Relaxed structures: Al0.1875Ga0.8125N/In0.1875Al0.625Ga0.1875N on Al0.1875Ga0.8125N(0001)

Each layer is strained to the substrate's lattice, and an alloy is one quasirandom cell.

Bulk In0.1875Al0.625Ga0.1875N, strained in its (0001) plane (10 Al, 3 Ga, 3 In and 16 N atoms), relaxed in r2SCAN+rVV10:
32
Lattice="6.334 0 0 -3.167 5.4854 0 0 0 10.3836" pbc="T T T"
N 1.739 0.904 0.522
N 0.056 3.792 0.537
N 3.132 3.626 0.672
N 4.628 0.855 0.795
Ga -1.576 4.593 1.217
In 0.044 1.841 1.314
Al 3.16 1.828 1.334
Al 1.593 4.574 1.303
N -1.718 4.614 3.172
N 1.695 4.632 3.204
N 3.187 1.847 3.274
N -0.034 1.707 3.413
Al 4.735 0.89 3.928
Al 3.16 3.67 3.876
Ga 1.589 0.893 3.952
In -0.019 3.7 3.966
N 3.173 3.663 5.806
N 1.584 0.887 5.911
N 4.739 0.896 5.869
N -0.016 3.657 6.07
Al 3.154 1.839 6.434
Al 0.006 1.81 6.504
Al -1.608 4.564 6.536
Al 1.601 4.552 6.486
N 3.044 1.876 8.302
N 1.578 4.449 8.347
N 0.115 1.882 8.401
N -1.569 4.586 8.44
Al 1.606 0.924 9.013
Al 0.018 3.665 9.004
In 4.721 0.911 9.078
Ga 3.156 3.64 9.073

A superlattice of the two layers (20 Al, 23 Ga, 5 In and 48 N atoms), relaxed in r2SCAN:
96
Lattice="6.334 0 0 -3.167 5.4854 0 0 0 31.0148" pbc="T T T"
N 4.731 0.928 0.63
N 3.165 3.607 0.576
N 1.589 0.931 0.709
N -0.006 3.611 0.858
Al -0.016 1.788 1.293
Al 3.17 1.824 1.268
Ga -1.618 4.558 1.335
Ga 1.609 4.565 1.318
N -0.009 1.795 3.182
N 3.168 1.865 3.178
N -1.636 4.539 3.276
N 1.629 4.541 3.265
Ga 1.584 0.911 3.846
Ga -0.002 3.631 3.834
Ga 4.742 0.908 3.856
Al 3.163 3.634 3.872
N 1.583 0.909 5.797
N 4.745 0.908 5.803
N -0.002 3.643 5.794
N 3.163 3.64 5.763
Ga -0.002 1.819 6.441
Ga 3.163 1.821 6.443
Ga -1.589 4.56 6.425
Ga 1.583 4.559 6.43
N -0.001 1.821 8.39
N 3.165 1.821 8.389
N -1.584 4.569 8.384
N 1.581 4.569 8.388
Ga 1.581 0.911 9.04
Ga 4.75 0.912 9.038
Ga -0.003 3.651 9.029
Ga 3.166 3.652 9.02
N 1.582 0.953 11.006
N 4.751 0.954 11.001
N -0.001 3.618 10.984
N 3.168 3.618 10.962
Al -0.001 1.828 11.597
Al 3.168 1.835 11.58
Ga -1.59 4.567 11.6
Ga 1.59 4.569 11.59
N -0.001 1.836 13.499
N 3.171 1.886 13.466
N 1.628 4.555 13.535
N -1.624 4.552 13.551
Ga 1.609 0.926 14.123
Ga 4.728 0.92 14.132
Al 3.163 3.649 14.157
Ga 0.008 3.678 14.151
N 1.726 0.903 16.054
N 4.62 0.858 16.07
N 3.129 3.631 16.072
N 0.043 3.792 16.094
Al 3.178 1.836 16.741
Ga -1.599 4.59 16.696
Al 1.605 4.598 16.712
In 0 1.818 16.759
N -1.716 4.623 18.635
N 1.715 4.666 18.618
N 3.211 1.859 18.689
N -0.032 1.719 18.857
Al 3.164 3.681 19.308
Ga 1.601 0.91 19.375
Al 4.744 0.907 19.376
In 0.005 3.718 19.38
N 3.169 3.669 21.235
N 1.588 0.899 21.336
N 4.74 0.904 21.307
N -0.013 3.667 21.488
Al 0.01 1.822 21.926
Al 3.154 1.848 21.865
Al 1.6 4.558 21.916
Al -1.606 4.573 21.953
N 3.045 1.883 23.73
N 0.119 1.89 23.823
N 1.579 4.454 23.774
N -1.567 4.593 23.857
Al 1.607 0.928 24.434
Al 0.018 3.672 24.427
In 4.725 0.918 24.498
Ga 3.159 3.647 24.494
N 1.74 0.905 26.325
N 0.057 3.797 26.343
N 3.135 3.631 26.476
N 4.632 0.859 26.597
Ga -1.573 4.597 27.027
In 0.048 1.845 27.117
Al 3.161 1.83 27.13
Al 1.595 4.578 27.103
N -1.712 4.617 28.989
N 1.699 4.633 29.003
N 3.187 1.846 29.061
N -0.03 1.708 29.213
Al 4.733 0.894 29.715
Al 3.16 3.662 29.668
Ga 1.596 0.902 29.76
In -0.008 3.699 29.773

A superlattice of the two layers (20 Al, 24 Ga, 4 In and 48 N atoms), relaxed in r2SCAN:
96
Lattice="6.334 0 0 -3.167 5.4854 0 0 0 31.0148" pbc="T T T"
N -0.009 1.801 0.591
N 3.167 1.864 0.589
N -1.638 4.54 0.629
N 1.63 4.544 0.618
Ga 1.583 0.905 1.242
Ga 4.742 0.903 1.25
Ga -0.003 3.642 1.224
Al 3.162 3.642 1.256
N 1.581 0.906 3.194
N 4.743 0.905 3.199
N -0.004 3.647 3.187
N 3.161 3.643 3.151
Ga -0.004 1.819 3.835
Ga 3.161 1.823 3.836
Ga -1.592 4.559 3.826
Ga 1.582 4.558 3.83
N -0.003 1.819 5.792
N 3.163 1.82 5.79
N -1.588 4.566 5.789
N 1.581 4.566 5.792
Ga 1.58 0.908 6.445
Ga 4.747 0.909 6.445
Ga -0.004 3.649 6.435
Ga 3.164 3.648 6.436
N 1.581 0.948 8.414
N 4.746 0.949 8.413
N -0.004 3.615 8.393
N 3.164 3.614 8.387
Al -0.003 1.824 9.002
Al 3.164 1.826 9.003
Ga -1.588 4.566 9.019
Ga 1.582 4.566 9.015
N -0.002 1.83 10.895
N 3.165 1.87 10.899
N -1.618 4.551 10.975
N 1.614 4.55 10.969
Ga 1.588 0.926 11.56
Ga 4.741 0.923 11.556
Al 3.163 3.645 11.563
Ga 0 3.65 11.586
N 1.594 0.927 13.513
N 4.737 0.922 13.505
N 3.161 3.643 13.456
N 0.002 3.657 13.552
Ga -1.611 4.578 14.132
Ga -0.005 1.808 14.154
Ga 3.169 1.839 14.186
Ga 1.607 4.582 14.152
N -0.04 1.702 16.091
N -1.722 4.609 16.066
N 1.707 4.649 16.108
N 3.202 1.853 16.174
Ga 1.57 0.908 16.765
Al 4.76 0.91 16.776
In -0.01 3.665 16.775
Al 3.165 3.676 16.759
N 1.576 0.91 18.736
N 4.76 0.92 18.713
N 3.176 3.674 18.672
N -0.011 3.665 18.893
Al 3.157 1.849 19.272
Al 1.602 4.566 19.324
Al 0.015 1.831 19.363
Al -1.601 4.581 19.366
N 3.047 1.88 21.144
N 1.576 4.461 21.188
N 0.121 1.895 21.255
N -1.563 4.599 21.276
Al 1.61 0.932 21.862
In 4.726 0.921 21.925
Ga 3.158 3.65 21.905
Al 0.02 3.678 21.853
N 1.742 0.909 23.756
N 0.059 3.8 23.771
N 3.136 3.633 23.896
N 4.634 0.862 24.028
Ga -1.573 4.598 24.455
Al 1.598 4.579 24.533
In 0.049 1.849 24.552
Al 3.163 1.835 24.563
N -1.713 4.614 26.419
N 1.702 4.632 26.434
N 3.189 1.851 26.502
N -0.03 1.711 26.654
Al 3.16 3.668 27.117
Ga 1.596 0.899 27.194
Al 4.735 0.891 27.152
In -0.007 3.705 27.211
N 4.73 0.887 29.084
N 3.164 3.652 29.055
N 1.59 0.889 29.162
N -0.007 3.652 29.32
Al -0.015 1.793 29.721
Al 3.169 1.825 29.699
Al 1.6 4.565 29.744
Al -1.61 4.558 29.761
